Relaxed structures: I4/mmm Ba2ZrO4(001) on R-3m Bi2Se3(0001)

5 cells of Ba2ZrO4(001) on 6 of Bi2Se3(0001), with [010] along [1-210]; the film is strained by +3.1% and −0.8% in the plane and −0.5% along its normal. The learned potential PET-MAD placed the film on the substrate, for up to three pairs of terminations. DFT then relaxed up to 6 Å on each side of the interface, with the rest of the substrate held and the rest of the film rigid, and the same atoms of each slab alone.

The interface (30 Ba, 36 Bi, 60 O, 54 Se and 15 Zr atoms), relaxed in r2SCAN+rVV10:
195
Lattice="4.1476 0 0 0 21.5513 0 0 0 60.48" pbc="T T F"
Se 0.008 0.007 6.731
Se 2.082 3.599 6.731
Se 0.008 7.19 6.731
Se 2.082 10.782 6.731
Se 0.008 14.374 6.731
Se 2.082 17.966 6.731
Bi 2.08 1.204 8.27
Bi 0.006 4.795 8.27
Bi 2.08 8.387 8.27
Bi 0.006 11.979 8.27
Bi 2.08 15.571 8.27
Bi 0.006 19.163 8.27
Se 0.005 2.398 10.207
Se 2.079 5.99 10.207
Se 0.005 9.582 10.207
Se 2.079 13.174 10.207
Se 0.005 16.766 10.207
Se 2.079 20.358 10.207
Bi 0 0 12.126
Bi 2.074 3.592 12.126
Bi 0 7.184 12.126
Bi 2.074 10.776 12.126
Bi 0 14.368 12.126
Bi 2.074 17.959 12.126
Se 2.074 1.197 13.684
Se 0 4.789 13.684
Se 2.074 8.381 13.684
Se 0 11.973 13.684
Se 2.074 15.565 13.684
Se 0 19.157 13.684
Se 0 2.395 16.431
Se 2.074 5.987 16.431
Se 0 9.578 16.431
Se 2.074 13.17 16.431
Se 0 16.762 16.431
Se 2.074 20.354 16.431
Bi 0 0 17.99
Bi 2.074 3.592 17.99
Bi 0 7.184 17.99
Bi 2.074 10.776 17.99
Bi 0 14.368 17.99
Bi 2.074 17.959 17.99
Se 2.074 1.197 19.925
Se 0 4.789 19.925
Se 2.074 8.381 19.925
Se 0 11.973 19.925
Se 2.074 15.565 19.925
Se 0 19.157 19.925
Bi 0 2.395 21.861
Bi 2.074 5.987 21.861
Bi 0 9.578 21.861
Bi 2.074 13.17 21.861
Bi 0 16.762 21.861
Bi 2.074 20.354 21.861
Se 0 0 23.42
Se 2.074 3.592 23.42
Se 0 7.184 23.42
Se 2.074 10.776 23.42
Se 0 14.368 23.42
Se 2.074 17.959 23.42
Se 2.074 1.197 26.166
Se 0 4.789 26.166
Se 2.074 8.381 26.166
Se 0 11.973 26.166
Se 2.074 15.565 26.166
Se 0 19.157 26.166
Bi 0 2.395 27.725
Bi 2.074 5.987 27.725
Bi 0 9.578 27.725
Bi 2.074 13.17 27.725
Bi 0 16.762 27.725
Bi 2.074 20.354 27.725
Se 2.073 3.586 29.662
Se 0 7.203 29.674
Se 2.073 10.789 29.661
Se 0 14.376 29.655
Se 2.073 17.945 29.676
Se 4.146 21.546 29.689
Bi 2.071 1.211 31.57
Bi 4.147 4.791 31.582
Bi 2.071 8.452 31.584
Bi 0 11.965 31.644
Bi 2.071 15.546 31.606
Bi 0 19.101 31.596
Se 2.073 5.999 33.078
Se 2.074 20.365 33.087
Se 4.145 2.413 33.164
Se 4.147 9.591 33.245
Se 2.073 13.154 33.202
Se 4.147 16.749 33.225
O 4.129 13.385 36.241
O 4.129 0.445 36.27
Ba 2.055 2.338 36.335
O 4.127 4.76 36.275
O 4.125 9.035 36.259
Ba 2.051 10.972 36.344
Ba 2.054 15.273 36.329
O 4.127 17.694 36.267
Ba 2.052 6.68 36.404
Ba 2.052 19.6 36.402
O 2.054 0.329 38.325
Zr 4.128 0.291 38.319
O 4.127 2.489 38.318
O 2.053 4.649 38.34
Zr 4.127 4.588 38.31
O 4.127 6.81 38.339
Zr 4.126 8.914 38.328
O 2.053 8.969 38.319
O 4.127 11.114 38.283
Zr 4.127 13.22 38.294
O 2.054 13.264 38.299
O 4.127 15.417 38.304
Zr 4.127 17.519 38.319
O 2.053 17.565 38.332
O 4.128 19.729 38.332
Ba 2.054 2.446 40.295
Ba 2.053 6.735 40.298
Ba 2.053 11.08 40.29
Ba 2.054 15.369 40.288
Ba 2.054 19.684 40.297
O 4.128 0.375 40.443
O 4.127 4.683 40.447
O 4.126 9.022 40.436
O 4.128 13.29 40.424
O 4.127 17.596 40.44
O 2.054 2.466 42.89
O 2.054 6.776 42.89
O 2.054 11.086 42.89
O 2.054 15.396 42.89
O 2.054 19.707 42.89
Ba 4.127 0.311 43.034
Ba 4.127 4.621 43.034
Ba 4.127 8.931 43.034
Ba 4.127 13.241 43.034
Ba 4.127 17.552 43.034
O 2.054 0.311 45.002
Zr 2.054 2.466 45.001
O 4.127 2.466 45.001
O 2.054 4.621 45.002
Zr 2.054 6.776 45.001
O 4.127 6.776 45.001
O 2.054 8.931 45.002
Zr 2.054 11.087 45.001
O 4.127 11.086 45.001
O 2.054 13.241 45.002
Zr 2.054 15.397 45.001
O 4.127 15.397 45.001
O 2.054 17.552 45.002
Zr 2.054 19.707 45.001
O 4.127 19.707 45.001
Ba 4.127 0.31 46.969
Ba 4.127 4.621 46.969
Ba 4.127 8.931 46.969
Ba 4.127 13.241 46.969
Ba 4.127 17.552 46.969
O 2.054 2.465 47.113
O 2.054 6.776 47.113
O 2.054 11.086 47.113
O 2.054 15.396 47.113
O 2.054 19.706 47.113
O 4.122 0.319 49.55
O 4.122 4.629 49.55
O 4.122 8.939 49.55
O 4.122 13.25 49.55
O 4.122 17.56 49.55
Ba 2.051 2.465 49.701
Ba 2.051 6.776 49.701
Ba 2.051 11.086 49.701
Ba 2.051 15.396 49.701
Ba 2.051 19.706 49.701
O 2.05 0.303 51.677
Zr 4.125 0.314 51.692
O 4.125 2.466 51.695
O 2.05 4.613 51.677
Zr 4.125 4.624 51.692
O 4.125 6.776 51.695
O 2.05 8.923 51.677
Zr 4.125 8.935 51.692
O 4.125 11.086 51.695
O 2.05 13.233 51.677
Zr 4.125 13.245 51.692
O 4.125 15.397 51.695
O 2.05 17.544 51.677
Zr 4.125 17.555 51.692
O 4.125 19.707 51.695
Ba 2.057 2.468 53.611
Ba 2.057 6.778 53.611
Ba 2.057 11.088 53.611
Ba 2.057 15.398 53.611
Ba 2.057 19.709 53.611
O 4.115 0.314 53.744
O 4.115 4.624 53.744
O 4.115 8.935 53.744
O 4.115 13.245 53.744
O 4.115 17.555 53.744

The strained slab of I4/mmm Ba2ZrO4(001) alone (30 Ba, 60 O and 15 Zr atoms), relaxed in r2SCAN+rVV10:
105
Lattice="4.1476 0 0 0 21.5513 0 0 0 30.72" pbc="T T F"
O 4.125 0.484 6.617
O 4.126 4.793 6.618
O 4.125 9.104 6.618
O 4.125 13.415 6.618
O 4.125 17.724 6.617
Ba 2.052 2.332 6.735
Ba 2.051 6.641 6.735
Ba 2.051 10.952 6.734
Ba 2.051 15.263 6.734
Ba 2.051 19.572 6.734
O 2.051 0.344 8.674
Zr 4.126 0.288 8.668
O 4.126 2.503 8.67
Zr 4.126 4.598 8.669
O 2.052 4.654 8.674
O 4.126 6.813 8.671
Zr 4.125 8.909 8.669
O 2.052 8.965 8.675
O 4.125 11.124 8.67
Zr 4.125 13.219 8.668
O 2.051 13.275 8.674
O 4.125 15.434 8.67
Zr 4.125 17.529 8.669
O 2.051 17.585 8.674
O 4.125 19.744 8.67
Ba 2.052 2.44 10.654
Ba 2.053 6.751 10.654
Ba 2.053 11.062 10.654
Ba 2.052 15.371 10.654
Ba 2.052 19.682 10.654
O 4.125 0.396 10.793
O 4.125 4.707 10.793
O 4.125 9.018 10.793
O 4.124 13.327 10.793
O 4.125 17.638 10.793
O 2.054 2.47 13.246
O 2.054 6.78 13.246
O 2.054 11.09 13.246
O 2.054 15.401 13.246
O 2.054 19.711 13.246
Ba 4.127 0.315 13.39
Ba 4.127 4.625 13.39
Ba 4.127 8.935 13.39
Ba 4.127 13.246 13.39
Ba 4.127 17.556 13.39
O 2.054 0.315 15.357
Zr 2.054 2.47 15.357
O 4.128 2.47 15.357
O 2.054 4.625 15.357
Zr 2.054 6.781 15.357
O 4.128 6.78 15.357
O 2.054 8.935 15.357
Zr 2.054 11.091 15.357
O 4.128 11.091 15.357
O 2.054 13.246 15.357
Zr 2.054 15.401 15.357
O 4.128 15.401 15.357
O 2.054 17.556 15.357
Zr 2.054 19.711 15.357
O 4.128 19.711 15.357
Ba 4.128 0.315 17.324
Ba 4.128 4.625 17.324
Ba 4.128 8.935 17.324
Ba 4.128 13.245 17.324
Ba 4.128 17.556 17.324
O 2.054 2.47 17.468
O 2.054 6.78 17.468
O 2.054 11.09 17.468
O 2.054 15.4 17.468
O 2.054 19.711 17.468
O 4.122 0.323 19.905
O 4.122 4.633 19.905
O 4.122 8.944 19.905
O 4.122 13.254 19.905
O 4.122 17.564 19.905
Ba 2.051 2.47 20.057
Ba 2.051 6.78 20.057
Ba 2.051 11.09 20.057
Ba 2.051 15.4 20.057
Ba 2.051 19.711 20.057
O 2.05 0.307 22.032
Zr 4.125 0.318 22.047
O 2.05 4.617 22.032
Zr 4.125 4.629 22.047
O 2.05 8.928 22.032
Zr 4.125 8.939 22.047
O 2.05 13.238 22.032
Zr 4.125 13.249 22.047
O 2.05 17.548 22.032
Zr 4.125 17.559 22.047
O 4.125 2.47 22.05
O 4.125 6.78 22.05
O 4.125 11.091 22.05
O 4.125 15.401 22.05
O 4.125 19.711 22.05
Ba 2.057 2.472 23.967
Ba 2.057 6.782 23.967
Ba 2.057 11.092 23.967
Ba 2.057 15.403 23.967
Ba 2.057 19.713 23.967
O 4.115 0.318 24.099
O 4.115 4.628 24.099
O 4.115 8.939 24.099
O 4.115 13.249 24.099
O 4.115 17.559 24.099
